Relaxed structures: Al0.6875Ga0.3125As0.5Sb0.5/InP on InP(001)

Each layer is strained to the substrate's lattice, and an alloy is one quasirandom cell.

A superlattice of the two layers (Al18As14Ga6In24P24Sb10), relaxed in r2SCAN:
96
Lattice="8.3226 0 0 0 8.3226 0 0 0 35.4015" pbc="T T T"
Al 4.174 0.021 0.824
Al 4.246 4.142 0.767
Al 8.229 4.167 0.799
Al 8.311 0.001 0.856
As 2.098 0.027 2.208
As 6.226 0.016 2.217
As 6.223 4.143 2.234
Sb 2.09 4.153 2.28
Al 6.23 2.066 3.64
Ga 6.175 6.252 3.582
Al 2.084 1.956 3.749
Al 2.183 6.384 3.68
As 4.19 2.046 5.072
As 8.286 2.023 5.07
As 4.206 6.283 5.078
Sb 8.299 6.277 5.134
Ga 4.167 4.162 6.417
Ga 4.251 0.009 6.516
Al 8.318 4.014 6.511
Ga 8.212 0.111 6.638
As 6.192 0.055 8.048
Sb 2.109 0.036 8.074
Sb 2.118 4.117 8.064
Sb 6.206 4.128 8.061
Al 6.233 6.376 9.468
Al 6.127 1.968 9.6
Ga 2.08 6.238 9.601
Al 2.219 2.078 9.736
Sb 8.289 2.045 11.141
Sb 4.199 6.273 11.136
Sb 8.277 6.285 11.135
As 4.22 2.031 11.164
Al 4.287 4.046 12.578
Al 4.172 0.098 12.702
Al 8.182 4.163 12.691
Al 0.003 0.006 12.809
As 6.21 0.032 14.137
As 2.124 0.051 14.133
Sb 2.112 4.132 14.082
As 6.194 4.121 14.144
Ga 6.132 6.246 15.481
Al 2.218 6.343 15.525
Al 6.235 2.068 15.589
Al 2.08 2.002 15.655
Sb 8.316 6.253 16.935
As 4.175 2.063 16.975
As 8.303 2.057 16.975
As 4.181 6.26 16.983
In 4.185 0.009 18.606
In 0 4.084 18.64
In 4.161 4.152 18.57
In 8.298 0.064 18.676
P 2.098 0.013 20.097
P 6.222 0.016 20.141
P 2.099 4.144 20.092
P 6.224 4.145 20.094
In 2.101 2.079 21.602
In 6.222 2.093 21.618
In 2.082 6.24 21.571
In 6.24 6.23 21.584
P 0.004 2.084 23.069
P 4.157 2.083 23.107
P 0.003 6.238 23.062
P 4.158 6.238 23.068
In 0.001 4.162 24.557
In 4.159 4.171 24.571
In 0 8.321 24.552
In 4.161 8.312 24.566
P 2.077 4.164 26.045
P 6.245 4.164 26.047
P 2.077 8.32 26.044
P 6.245 8.32 26.045
In 2.08 2.082 27.525
In 6.242 2.08 27.531
In 2.079 6.24 27.529
In 6.243 6.242 27.535
P 0.003 2.084 29.014
P 4.157 2.085 29.014
P 0.003 6.239 29.013
P 4.157 6.239 29.015
In 4.146 0.001 30.494
In 0.001 4.164 30.503
In 4.159 4.162 30.507
In 0.012 8.321 30.489
P 6.244 8.32 31.946
P 2.077 4.166 31.997
P 6.245 4.167 31.988
P 2.076 8.32 31.997
In 6.255 2.06 33.436
In 2.068 2.083 33.478
In 2.079 6.241 33.493
In 6.24 6.267 33.453
P 4.182 2.068 34.938
P 8.301 2.07 34.981
P 4.179 6.256 34.977
P 8.301 6.259 34.981
